Relaxed structures from a DFT study of the I2 stacking fault on (0001) in a random wurtzite Al0.833Sc0.167N alloy

They can include metastable forms and reference structures, such as a clean host or a free molecule. Learned potentials proposed many of the starting structures, and made any amorphous part.

The alloy (Al60N72Sc12), relaxed in r2SCAN:
144
Lattice="9.5479 -5.5125 0 0 11.0249 0 0 1.8375 15.1512" pbc="T T T"
Sc 3.177 -1.775 0.093
Sc 6.437 -1.853 0.196
Al 7.992 0.939 0.235
Al 1.54 1.036 0.221
Al 4.791 1.006 0.301
Al 0.007 3.689 0.295
Al 3.197 3.683 0.292
Al 6.373 3.67 0.301
Al 9.467 3.66 0.256
Al 4.843 6.302 0.273
Al 1.524 6.372 0.298
Al 7.967 6.391 0.256
N 7.93 0.869 2.135
N 1.574 1.135 2.104
N 9.409 3.574 2.136
N 4.962 6.33 2.149
N 3.298 9.285 2.126
N 9.504 -1.827 2.188
N 4.765 0.951 2.229
N 3.184 3.737 2.192
N 1.419 6.363 2.163
N 8.008 6.425 2.166
N 6.409 -1.859 2.268
N 6.36 3.662 2.264
Al 6.4 1.797 2.732
Sc 3.203 7.315 2.66
Sc 1.562 10.177 2.695
Al 9.54 -3.616 2.776
Al 4.832 -0.923 2.781
Al 7.962 -0.918 2.81
Al 9.465 1.794 2.778
Al 3.155 1.918 2.755
Al 1.533 4.584 2.77
Al 4.765 4.589 2.804
Al 7.971 4.606 2.769
Al 6.43 7.32 2.787
N 6.505 1.714 4.592
N 3.044 1.926 4.639
N 4.788 -1.088 4.663
N 7.972 -0.942 4.712
N 0.003 1.882 4.684
N 1.519 4.633 4.675
N 4.618 4.675 4.714
N 8.14 4.687 4.673
N 0.005 7.345 4.684
N 6.383 7.315 4.679
N 3.146 7.365 4.755
N 1.646 10.141 4.778
Sc 4.752 0.883 5.23
Sc 6.402 3.664 5.153
Al 6.39 -1.881 5.273
Al 9.542 -1.827 5.302
Al 8.011 0.872 5.303
Al 1.554 0.955 5.305
Al 3.059 3.71 5.257
Al 1.58 6.441 5.283
Al 4.748 6.5 5.282
Al 7.993 6.488 5.262
Al 0.085 9.172 5.272
Al 3.193 9.167 5.321
N 3.006 3.606 7.148
N 7.949 6.572 7.139
N 0.143 9.088 7.149
N 6.379 -1.811 7.187
N 9.537 -1.821 7.219
N 1.568 0.919 7.222
N 7.976 0.882 7.213
N 6.375 3.507 7.198
N 1.606 6.432 7.192
N 4.778 6.595 7.168
N 3.211 9.222 7.239
N 4.766 0.882 7.312
Sc 4.724 4.597 7.734
Al 9.531 -3.649 7.785
Al 4.808 -0.949 7.828
Al 7.952 -0.936 7.795
Al 3.165 1.829 7.788
Al 1.547 4.63 7.782
Sc 8.011 4.59 7.778
Al 0.017 7.313 7.784
Al 3.171 7.397 7.79
Al 6.373 7.407 7.782
Al 1.612 10.101 7.767
Al 6.382 1.749 7.854
N 9.44 -3.751 9.693
N 7.955 -0.959 9.716
N 9.5 1.832 9.705
N 3.296 1.921 9.689
N 1.59 4.772 9.697
N 6.375 7.301 9.707
N 3.177 7.381 9.734
N 1.476 10.074 9.685
N 4.893 -1.017 9.752
N 6.393 1.794 9.783
N 4.796 4.616 9.821
N 7.932 4.559 9.867
Al 7.925 -2.794 10.326
Al 9.493 0.016 10.294
Sc 1.566 2.818 10.349
Al 3.216 5.555 10.345
Al 4.819 8.199 10.322
Al 1.528 8.262 10.28
Sc 3.195 -0.003 10.39
Al 6.403 -0.043 10.375
Al 7.948 2.736 10.38
Al 4.84 2.789 10.362
Al 6.377 5.503 10.394
Al 9.499 5.492 10.372
N 9.391 -0.089 12.187
N 4.895 8.142 12.226
N 1.458 8.323 12.175
N 7.968 -2.8 12.253
N 6.343 -0.03 12.329
N 7.936 2.749 12.298
N 4.811 2.786 12.278
N 3.3 5.455 12.254
N 6.414 5.486 12.311
N 9.544 5.547 12.3
N 1.579 2.819 12.439
N 3.161 0.139 12.541
Al 6.395 -1.915 12.86
Al 9.475 -1.837 12.902
Al 7.948 0.923 12.864
Al 4.822 1.01 12.905
Al 3.235 3.675 12.927
Al 6.385 3.682 12.918
Al 9.503 3.706 12.872
Sc 1.542 6.376 12.858
Al 4.846 6.357 12.899
Al 7.949 6.424 12.906
Sc 3.2 9.112 12.916
Al 1.503 1.002 12.98
N 8.122 1.008 14.74
N 6.369 9.013 14.743
N 9.477 -1.779 14.802
N 4.858 1.122 14.76
N 3.196 3.71 14.835
N 6.396 3.707 14.845
N 4.791 6.35 14.815
N 7.921 6.415 14.82
N 0.02 9.209 14.778
N 1.389 1.047 14.876
N 1.6 6.39 14.919
N 3.195 8.992 14.986

The alloy (Al60N72Sc12), relaxed in r2SCAN:
144
Lattice="9.5479 -5.5125 0 0 11.0249 0 1.5913 -0.9187 15.1473" pbc="T T T"
Sc 3.174 -1.77 0.095
Sc 6.44 -1.843 0.203
Al 7.991 0.942 0.238
Al 1.541 1.034 0.221
Al 9.557 -1.819 0.289
Al 4.792 1.004 0.304
Al 3.2 3.683 0.288
Al 6.374 3.669 0.305
Al 9.463 3.663 0.259
Al 4.846 6.307 0.273
Al 1.52 6.374 0.296
Al 7.97 6.393 0.259
N 3.298 -1.74 2.131
N 7.927 0.87 2.137
N 1.574 1.132 2.103
N 9.408 3.575 2.139
N 8.009 -4.602 2.17
N 9.501 -1.827 2.182
N 4.766 0.951 2.234
N 3.184 3.738 2.188
N 4.962 6.333 2.15
N 1.417 6.362 2.16
N 6.408 -1.858 2.275
N 6.361 3.663 2.269
Sc 1.561 -0.848 2.7
Al 6.4 1.798 2.738
Sc 3.201 7.313 2.663
Al 6.431 -3.705 2.791
Al 9.541 -3.617 2.773
Al 4.832 -0.923 2.788
Al 7.961 -0.917 2.812
Al 9.464 1.792 2.778
Al 3.152 1.919 2.751
Al 1.53 4.583 2.764
Al 4.763 4.592 2.801
Al 7.973 4.606 2.776
N 6.505 1.717 4.598
N 3.038 1.929 4.633
N 9.553 -3.633 4.679
N 4.789 -1.088 4.672
N 7.97 -0.94 4.712
N 9.552 1.827 4.682
N 1.514 4.627 4.665
N 4.614 4.682 4.707
N 8.143 4.686 4.684
N 6.386 7.314 4.687
N 1.646 -0.887 4.781
N 3.142 7.359 4.767
Sc 6.394 3.672 5.148
Sc 4.743 0.893 5.223
Al 3.057 3.715 5.248
Al 8.001 -4.535 5.267
Al 6.394 -1.88 5.279
Al 9.537 -1.83 5.297
Al 8.011 0.872 5.308
Al 1.554 0.953 5.307
Al 9.636 3.649 5.274
Al 1.572 6.427 5.285
Al 4.751 6.5 5.292
Al 3.192 9.164 5.321
N 7.97 -4.45 7.148
N 3.006 3.619 7.133
N 3.217 -1.809 7.239
N 6.383 -1.806 7.198
N 9.522 -1.83 7.206
N 1.57 0.909 7.224
N 7.972 0.883 7.22
N 6.363 3.53 7.19
N 9.7 3.554 7.151
N 1.59 6.395 7.194
N 4.786 6.6 7.186
N 4.746 0.919 7.303
Al 6.398 -3.618 7.79
Al 9.55 -3.644 7.798
Al 4.809 -0.916 7.797
Al 7.959 -0.934 7.813
Al 6.377 1.77 7.833
Al 9.57 1.784 7.804
Al 3.142 1.858 7.794
Al 1.527 4.587 7.79
Sc 4.713 4.603 7.755
Sc 8.022 4.584 7.755
Al 3.144 7.381 7.769
Al 1.615 10.084 7.771
N 9.551 -3.705 9.717
N 4.905 -0.875 9.699
N 7.977 -0.95 9.749
N 6.399 1.837 9.744
N 9.515 1.8 9.732
N 3.187 2.02 9.704
N 1.538 4.589 9.709
N 3.052 7.304 9.682
N 6.485 7.265 9.724
N 1.486 10.041 9.689
N 7.973 4.544 9.835
N 4.766 4.632 9.866
Al 9.531 -0.008 10.344
Sc 3.173 0.052 10.337
Al 1.544 2.776 10.298
Al 4.828 2.778 10.35
Al 3.101 5.508 10.316
Al 1.521 8.244 10.328
Al 7.994 -2.785 10.355
Al 6.432 0.022 10.351
Al 7.973 2.725 10.375
Al 6.415 5.462 10.374
Al 9.534 5.488 10.358
Sc 4.775 8.241 10.393
N 1.443 2.673 12.19
N 3.031 5.569 12.202
N 7.939 -2.777 12.314
N 6.404 0.025 12.266
N 9.519 0.006 12.267
N 4.918 2.677 12.253
N 8.011 2.711 12.293
N 6.493 5.406 12.273
N 9.572 5.481 12.275
N 1.571 8.3 12.27
N 3.174 0.06 12.429
N 4.748 -2.625 12.543
Al 9.543 -1.822 12.85
Sc 3.153 3.614 12.847
Al 6.412 -1.75 12.898
Al 1.531 0.925 12.907
Al 4.832 0.907 12.926
Al 7.972 0.919 12.914
Al 6.45 3.6 12.897
Al 9.537 3.669 12.897
Sc 4.781 6.354 12.93
Al 7.997 6.369 12.874
Al 1.532 6.468 12.871
Al 3.085 -1.76 12.966
N 9.714 -1.74 14.728
N 11.074 -4.533 14.803
N 6.448 -1.634 14.753
N 4.79 0.95 14.834
N 7.986 0.949 14.842
N 6.388 3.595 14.813
N 9.509 3.66 14.814
N 7.968 6.27 14.756
N 1.603 6.458 14.776
N 2.974 -1.711 14.864
N 3.195 3.635 14.909
N 4.785 6.24 14.996

The alloy (Al60N72Sc12), relaxed in r2SCAN:
144
Lattice="9.5479 -5.5125 0 0 11.0249 0 -1.5913 -0.9187 15.1467" pbc="T T T"
Sc 3.174 -1.77 0.097
Sc 6.434 -1.845 0.196
Al 7.992 0.939 0.239
Al 1.54 1.036 0.221
Al 4.791 1.006 0.299
Al 0.008 3.692 0.295
Al 3.199 3.685 0.291
Al 6.373 3.669 0.307
Al 9.464 3.659 0.262
Al 4.841 6.304 0.276
Al 1.521 6.371 0.302
Al 7.965 6.391 0.26
N 3.297 -1.738 2.129
N 7.931 0.871 2.138
N 1.574 1.134 2.105
N -0.139 9.087 2.145
N 8.009 -4.603 2.172
N 4.764 0.95 2.223
N -0.044 3.688 2.188
N 3.183 3.737 2.188
N 4.962 6.33 2.154
N 1.417 6.362 2.165
N 6.407 -1.859 2.267
N 6.362 3.663 2.275
Sc 1.563 -0.847 2.702
Al 6.397 1.793 2.731
Sc 3.2 7.314 2.659
Al 6.432 -3.704 2.79
Al 4.832 -0.921 2.781
Al 7.959 -0.918 2.808
Al -0.008 1.898 2.775
Al 3.155 1.918 2.751
Al 1.534 4.585 2.77
Al 4.76 4.588 2.803
Al 7.976 4.609 2.783
Al -0.081 7.307 2.787
N 6.496 1.705 4.586
N 3.043 1.925 4.633
N 6.39 -3.709 4.685
N 4.787 -1.088 4.66
N 7.965 -0.938 4.707
N 0.003 1.889 4.682
N 1.523 4.633 4.673
N 4.61 4.669 4.709
N 8.148 4.691 4.701
N 0.009 7.347 4.699
N 1.653 -0.885 4.786
N 3.147 7.354 4.757
Sc 6.394 3.659 5.129
Sc 4.743 0.882 5.239
Al 8.002 -4.524 5.281
Al 3.201 -1.87 5.315
Al 6.385 -1.877 5.279
Al 8.005 0.875 5.298
Al 1.552 0.961 5.301
Al -0.01 3.7 5.289
Al 3.055 3.703 5.263
Al 1.584 6.432 5.3
Al 4.755 6.489 5.274
Al 0.098 9.172 5.292
N 7.972 -4.427 7.174
N 3.228 -1.835 7.223
N 6.365 -1.802 7.197
N 1.557 0.928 7.209
N 7.961 0.894 7.199
N 6.362 3.496 7.163
N 3.001 3.59 7.159
N -0.023 3.732 7.19
N 1.612 6.413 7.224
N 4.802 6.571 7.152
N 0.17 9.094 7.183
N 4.743 0.882 7.321
Sc 4.722 4.576 7.73
Sc 7.995 4.582 7.731
Al 6.369 -3.612 7.785
Al 1.666 -0.909 7.753
Al 4.786 -0.945 7.845
Al 7.938 -0.916 7.785
Al 3.141 1.814 7.82
Al 6.363 1.75 7.842
Al 0.011 1.932 7.782
Al 1.543 4.599 7.81
Al 0.009 7.305 7.784
Al 3.204 7.365 7.784
N 6.366 -3.709 9.711
N 7.908 -0.927 9.706
N 1.722 -0.842 9.665
N 3.203 1.86 9.731
N 0.009 2.025 9.695
N 1.587 4.627 9.746
N -0.119 7.3 9.691
N 3.292 7.264 9.721
N 4.799 -0.961 9.773
N 6.344 1.79 9.763
N 4.781 4.544 9.819
N 7.867 4.525 9.807
Al 7.908 -2.741 10.291
Al 3.252 0.038 10.335
Al 1.641 2.796 10.327
Al -0.067 5.496 10.29
Al 3.218 5.461 10.347
Al 4.808 -2.794 10.359
Al 6.356 -0.021 10.358
Sc 0.007 0.073 10.368
Al 4.79 2.727 10.37
Al 7.897 2.715 10.368
Al 6.337 5.486 10.372
Sc 1.597 8.268 10.377
N 7.803 -2.847 12.185
N 1.728 2.69 12.234
N -0.138 5.555 12.182
N 4.748 -2.784 12.318
N 3.219 0.035 12.257
N 6.342 -0.004 12.278
N 4.825 2.712 12.291
N 7.939 2.771 12.3
N 3.289 5.402 12.25
N 6.371 5.479 12.29
N -0.008 0.066 12.452
N 1.562 8.411 12.528
Sc -0.037 3.608 12.849
Al 7.885 -4.591 12.912
Al 6.357 -1.832 12.852
Al 3.225 -1.744 12.89
Al 1.65 0.919 12.926
Al 4.793 0.919 12.912
Al 7.907 0.94 12.875
Al 3.262 3.601 12.89
Al 6.353 3.664 12.904
Sc 1.593 6.363 12.924
Al 4.797 6.363 12.874
Al -0.099 9.266 12.973
N 6.53 -1.745 14.73
N 3.262 -1.63 14.745
N 7.886 -4.533 14.808
N 4.805 0.95 14.841
N 7.973 0.938 14.779
N 1.607 0.956 14.831
N 3.203 3.595 14.809
N 6.325 3.657 14.819
N 4.775 6.265 14.755
N 0.011 3.634 14.911
N -0.208 9.313 14.871
N 1.6 6.241 14.994

The alloy (Al60N72Sc12), relaxed in r2SCAN:
144
Lattice="9.5479 -5.5125 0 0 11.0249 0 1.5913 0.9187 15.1583" pbc="T T T"
Sc 3.164 -1.777 0.19
Sc 6.414 -1.836 0.219
Al 7.988 0.934 0.244
Al 1.535 1.017 0.245
Al 9.48 3.665 0.245
Al 9.553 -1.822 0.282
Al 4.767 0.982 0.272
Al 3.19 3.675 0.285
Al 6.364 3.658 0.307
Al 4.845 6.312 0.275
Al 1.536 6.381 0.299
Al 7.968 6.393 0.252
N 7.931 0.867 2.14
N 1.569 1.115 2.122
N 9.424 3.58 2.133
N 9.5 -1.83 2.184
N 4.758 0.936 2.22
N 3.184 3.723 2.188
N 4.96 6.329 2.155
N 1.43 6.363 2.168
N 8.006 6.427 2.166
N 3.286 9.285 2.197
N 6.398 -1.855 2.287
N 6.36 3.657 2.265
Al 6.395 1.792 2.725
Sc 3.204 7.301 2.702
Al 9.536 -3.618 2.781
Al 4.83 -0.921 2.82
Al 7.962 -0.918 2.814
Al 9.471 1.793 2.774
Al 3.15 1.908 2.759
Al 1.534 4.579 2.762
Al 4.763 4.582 2.798
Al 7.973 4.606 2.76
Al 6.43 7.318 2.794
Sc 1.551 10.178 2.767
N 6.507 1.717 4.585
N 3.036 1.92 4.647
N 9.551 -3.632 4.694
N 4.788 -1.088 4.701
N 7.972 -0.937 4.712
N 9.561 1.83 4.683
N 1.524 4.627 4.667
N 4.617 4.671 4.704
N 8.15 4.691 4.666
N 6.388 7.317 4.687
N 3.147 7.358 4.802
N 1.654 10.141 4.846
Sc 6.407 3.67 5.143
Sc 4.755 0.896 5.233
Al 6.4 -1.878 5.289
Al 9.542 -1.819 5.297
Al 8.013 0.879 5.302
Al 1.549 0.965 5.345
Al 9.624 3.649 5.285
Al 3.061 3.707 5.259
Al 1.575 6.422 5.304
Al 4.764 6.486 5.294
Al 7.995 6.488 5.275
Al 3.202 9.157 5.37
N 3.013 3.591 7.147
N 9.679 3.559 7.148
N 6.393 -1.791 7.202
N 9.529 -1.802 7.199
N 7.979 0.903 7.209
N 6.383 3.525 7.182
N 1.6 6.386 7.219
N 4.809 6.574 7.172
N 7.944 6.582 7.157
N 1.547 0.924 7.279
N 4.775 0.909 7.297
N 3.226 9.197 7.312
Al 9.498 -3.596 7.799
Al 4.831 -0.906 7.829
Al 7.969 -0.902 7.804
Al 3.174 1.824 7.802
Al 6.391 1.777 7.846
Al 9.576 1.796 7.8
Al 1.548 4.569 7.816
Sc 4.727 4.574 7.751
Sc 8.012 4.598 7.785
Al 3.185 7.326 7.781
Al 6.373 7.433 7.8
Al 1.592 10.075 7.759
N 1.428 10.027 9.637
N 9.37 -3.569 9.688
N 4.924 -0.854 9.718
N 7.991 -0.87 9.712
N 9.54 1.829 9.704
N 3.304 1.877 9.677
N 1.59 4.551 9.737
N 3.198 7.158 9.679
N 6.344 7.381 9.719
N 6.415 1.847 9.755
N 4.79 4.55 9.826
N 7.916 4.602 9.858
Sc 3.181 9.156 10.238
Al 6.446 -1.801 10.313
Al 9.523 -1.798 10.331
Sc 1.533 0.948 10.258
Al 4.832 0.943 10.315
Al 7.98 0.935 10.321
Al 3.198 3.639 10.335
Al 1.565 6.402 10.277
Al 4.816 6.379 10.298
Al 6.363 3.648 10.391
Al 9.485 3.637 10.367
Al 7.898 6.453 10.353
N 6.519 -1.75 12.234
N 7.979 0.961 12.239
N 3.163 3.497 12.238
N 4.91 6.348 12.195
N 1.5 6.527 12.175
N 9.567 -1.808 12.259
N 4.757 0.895 12.256
N 6.363 3.619 12.313
N 9.505 3.687 12.291
N 7.959 6.427 12.265
N 3.086 9.266 12.342
N 1.515 0.925 12.355
Al 8.009 -2.773 12.849
Al 9.553 0.047 12.827
Al 6.405 0.07 12.808
Sc 3.165 5.469 12.844
Al 3.11 0.06 12.896
Al 1.551 2.741 12.893
Al 4.773 2.706 12.889
Al 7.955 2.753 12.909
Al 6.419 5.449 12.884
Al 9.507 5.503 12.905
Al 1.535 8.304 12.877
Sc 4.829 8.26 12.895
N 9.691 0.086 14.729
N 6.4 0.173 14.699
N 11.087 -2.706 14.805
N 3.012 0.123 14.831
N 4.757 2.778 14.818
N 6.381 5.436 14.814
N 9.5 5.486 14.832
N 7.967 8.121 14.75
N 1.6 8.279 14.793
N 7.973 2.77 14.85
N 3.193 5.482 14.922
N 4.798 8.106 14.998

The alloy (Al60N72Sc12), relaxed in r2SCAN:
144
Lattice="9.5479 -5.5125 0 0 11.0249 0 -1.5913 0.9187 15.1553" pbc="T T T"
Sc 3.172 -1.769 0.176
Sc 6.426 -1.842 0.229
Al 7.99 0.934 0.242
Al 1.54 1.008 0.24
Al 9.478 3.659 0.249
Al 4.777 0.994 0.291
Al 0.01 3.684 0.277
Al 3.193 3.681 0.289
Al 6.37 3.668 0.3
Al 4.846 6.318 0.27
Al 1.535 6.38 0.302
Al 7.98 6.39 0.256
N 7.933 0.868 2.14
N 1.57 1.109 2.119
N -0.124 9.09 2.136
N 8.012 -4.6 2.17
N 3.284 -1.736 2.187
N 4.761 0.945 2.235
N -0.047 3.679 2.181
N 3.183 3.726 2.189
N 4.957 6.333 2.15
N 1.429 6.362 2.17
N 6.401 -1.854 2.294
N 6.363 3.662 2.262
Al 6.401 1.797 2.73
Sc 3.202 7.305 2.698
Al 6.431 -3.708 2.789
Sc 1.551 -0.85 2.77
Al 4.831 -0.919 2.816
Al 7.964 -0.917 2.815
Al -0.008 1.892 2.783
Al 3.148 1.91 2.758
Al 1.533 4.578 2.763
Al 4.762 4.586 2.793
Al 7.977 4.605 2.765
Al -0.077 7.305 2.779
N 6.512 1.721 4.591
N 3.031 1.921 4.644
N 4.787 -1.087 4.699
N 7.973 -0.934 4.713
N 0.004 1.879 4.697
N 1.52 4.626 4.669
N 4.612 4.674 4.694
N 8.152 4.689 4.673
N 0.013 7.342 4.689
N 6.385 7.317 4.68
N 1.652 -0.886 4.85
N 3.144 7.36 4.799
Sc 6.4 3.678 5.14
Sc 4.752 0.901 5.222
Al 7.989 -4.536 5.271
Al 6.4 -1.879 5.285
Al 8.015 0.88 5.311
Al 1.551 0.963 5.349
Al -0.009 3.692 5.298
Al 3.061 3.708 5.256
Al 1.573 6.421 5.304
Al 4.761 6.486 5.286
Al 0.078 9.159 5.296
Al 3.203 9.16 5.369
N 3.015 3.594 7.142
N 7.931 -4.441 7.15
N 6.391 -1.791 7.2
N 7.982 0.903 7.224
N 6.371 3.541 7.173
N -0.028 3.703 7.2
N 1.599 6.38 7.22
N 4.804 6.574 7.16
N 0.136 9.067 7.166
N 3.232 -1.824 7.31
N 1.551 0.921 7.285
N 4.769 0.924 7.288
Al 6.359 -3.593 7.803
Al 4.837 -0.891 7.815
Al 7.963 -0.908 7.816
Al 3.172 1.836 7.813
Al 6.387 1.793 7.828
Al -0.056 1.901 7.787
Al 1.543 4.556 7.807
Sc 4.72 4.587 7.766
Sc 8.006 4.602 7.773
Al 0.038 7.302 7.82
Al 3.186 7.329 7.769
Al 1.6 10.072 7.771
N 6.315 -3.644 9.728
N 7.981 -0.887 9.736
N 4.941 -0.817 9.696
N -0.191 1.898 9.664
N 3.301 1.903 9.7
N 6.414 1.882 9.722
N 1.575 4.516 9.719
N 3.196 7.165 9.655
N 0.016 7.321 9.742
N 1.457 10.015 9.659
N 4.777 4.579 9.847
N 7.909 4.608 9.841
Sc 3.239 -1.867 10.226
Al 6.415 -1.808 10.331
Sc 1.537 0.942 10.262
Al 7.954 0.945 10.299
Al 4.85 0.978 10.303
Al -0.035 3.654 10.307
Al 1.612 6.348 10.266
Al 4.779 6.398 10.345
Al 7.871 6.453 10.347
Al 3.192 3.671 10.371
Al 6.351 3.674 10.387
Al -0.068 9.16 10.351
N 4.794 0.967 12.233
N 7.868 1.014 12.191
N -0.003 3.495 12.217
N 1.723 6.327 12.164
N 3.324 -1.755 12.338
N 6.395 -1.813 12.257
N 3.174 3.624 12.294
N 6.319 3.689 12.309
N 4.785 6.425 12.261
N 7.885 6.443 12.266
N -0.109 9.25 12.269
N 1.563 0.876 12.37
Al 6.37 0.045 12.824
Sc -0.019 5.46 12.844
Al 4.837 -2.78 12.868
Al 7.929 -2.78 12.869
Al 3.233 0.074 12.854
Al 1.593 2.71 12.909
Al 4.769 2.759 12.906
Al 7.897 2.79 12.872
Al 3.238 5.452 12.871
Al 6.335 5.506 12.892
Sc 1.62 8.241 12.886
Al -0.094 11.065 12.883
N 6.513 0.084 14.727
N 3.244 0.188 14.741
N 7.916 -2.716 14.786
N -0.185 0.109 14.813
N 1.581 2.786 14.831
N 4.793 2.779 14.849
N 7.971 2.767 14.787
N 3.2 5.441 14.804
N 6.33 5.491 14.819
N 4.801 8.112 14.764
N 0.013 5.481 14.92
N 1.608 8.107 14.99

The alloy (Al60N72Sc12), relaxed in r2SCAN:
144
Lattice="9.5479 -5.5125 0 0 11.0249 0 0 -1.8375 15.1572" pbc="T T T"
Sc 3.174 -1.769 0.18
Sc 6.436 -1.848 0.232
Al 7.995 0.936 0.235
Al 1.54 1.007 0.236
Al 9.48 3.661 0.245
Al 4.785 0.984 0.284
Al 0.01 3.679 0.286
Al 3.194 3.672 0.298
Al 6.367 3.663 0.298
Al 4.836 6.315 0.266
Al 1.538 6.385 0.297
Al 7.966 6.386 0.255
N 7.934 0.868 2.135
N 1.57 1.109 2.118
N 9.424 3.578 2.133
N 4.953 6.332 2.149
N 8.005 -4.601 2.17
N 9.501 -1.836 2.188
N 3.284 -1.738 2.188
N 4.765 0.939 2.229
N 3.185 3.722 2.198
N 1.431 6.365 2.166
N 6.401 -1.858 2.296
N 6.362 3.66 2.259
Al 6.401 1.796 2.726
Sc 3.202 7.305 2.703
Al 6.428 -3.711 2.794
Al 9.538 -3.623 2.783
Sc 1.551 -0.85 2.77
Al 4.831 -0.921 2.815
Al 7.965 -0.918 2.815
Al 9.473 1.793 2.774
Al 3.151 1.906 2.761
Al 1.535 4.579 2.761
Al 4.764 4.584 2.797
Al 7.974 4.604 2.762
N 6.511 1.722 4.585
N 6.386 -3.71 4.685
N 4.785 -1.089 4.695
N 7.973 -0.935 4.713
N 0.006 1.88 4.699
N 3.034 1.919 4.65
N 1.523 4.628 4.669
N 4.618 4.673 4.704
N 8.15 4.691 4.669
N 0.013 7.342 4.682
N 3.145 7.357 4.798
N 1.652 -0.886 4.851
Sc 6.405 3.673 5.149
Sc 4.756 0.896 5.225
Al 7.994 -4.535 5.275
Al 6.397 -1.878 5.283
Al 9.542 -1.818 5.299
Al 8.013 0.882 5.303
Al 3.062 3.709 5.26
Al 1.573 6.423 5.306
Al 4.762 6.488 5.293
Al 0.074 9.158 5.289
Al 3.203 -1.87 5.367
Al 1.551 0.962 5.352
N 7.944 -4.436 7.156
N 6.384 -1.788 7.193
N 9.525 -1.797 7.205
N 7.975 0.907 7.208
N 6.382 3.533 7.187
N 3.015 3.599 7.151
N 1.596 6.388 7.221
N 4.805 6.582 7.169
N 0.127 9.063 7.152
N 3.227 -1.835 7.303
N 1.552 0.92 7.292
N 4.775 0.914 7.29
Al 6.37 -3.586 7.797
Al 9.5 -3.594 7.8
Al 1.596 -0.967 7.753
Al 4.823 -0.903 7.824
Al 7.953 -0.897 7.798
Al 3.181 1.831 7.803
Al 6.389 1.782 7.846
Al 1.548 4.574 7.818
Sc 4.731 4.592 7.753
Sc 8.015 4.606 7.783
Al 0.022 7.302 7.813
Al 3.18 7.325 7.789
N 1.44 -1.038 9.628
N 6.348 -3.631 9.713
N 9.386 -3.569 9.691
N 7.954 -0.867 9.7
N 4.904 -0.845 9.708
N 9.525 1.809 9.724
N 3.315 1.894 9.682
N 1.59 4.555 9.74
N 3.185 7.15 9.689
N 6.409 1.86 9.753
N 4.81 4.603 9.829
N 7.927 4.619 9.853
Sc 1.553 0.91 10.217
Sc 3.192 -1.89 10.26
Al 6.412 -1.798 10.317
Al 9.496 -1.78 10.295
Al 4.838 0.945 10.326
Al 7.95 0.926 10.342
Al 3.228 3.669 10.312
Al 1.555 6.394 10.31
Al 4.822 6.426 10.329
Al 7.905 -4.553 10.351
Al 9.48 3.627 10.356
Al 6.368 3.667 10.376
N 6.39 -1.793 12.237
N 9.448 -1.736 12.186
N 3.291 3.571 12.203
N 1.479 6.503 12.235
N 7.969 -4.561 12.274
N 1.582 0.734 12.303
N 4.777 0.875 12.269
N 7.914 0.941 12.271
N 6.366 3.648 12.286
N 9.482 3.664 12.271
N 4.919 6.521 12.252
N 3.167 -1.885 12.37
Al 4.833 -2.692 12.846
Al 7.961 -2.709 12.835
Al 9.504 -5.548 12.882
Al 3.198 -0.05 12.913
Al 6.367 0.007 12.888
Al 9.49 0.044 12.853
Sc 1.555 2.709 12.877
Al 4.818 2.689 12.884
Al 7.923 2.744 12.896
Sc 3.213 5.503 12.861
Al 6.411 5.485 12.854
Al 1.508 8.307 12.882
N 8.112 -2.672 14.733
N 4.845 -2.586 14.732
N 9.492 -5.481 14.8
N 3.184 0.02 14.838
N 6.389 0.021 14.836
N 4.785 2.678 14.814
N 7.919 2.73 14.822
N 6.375 5.356 14.753
N 0.017 5.528 14.774
N 1.411 8.375 14.813
N 1.604 2.723 14.946
N 3.199 5.358 14.968
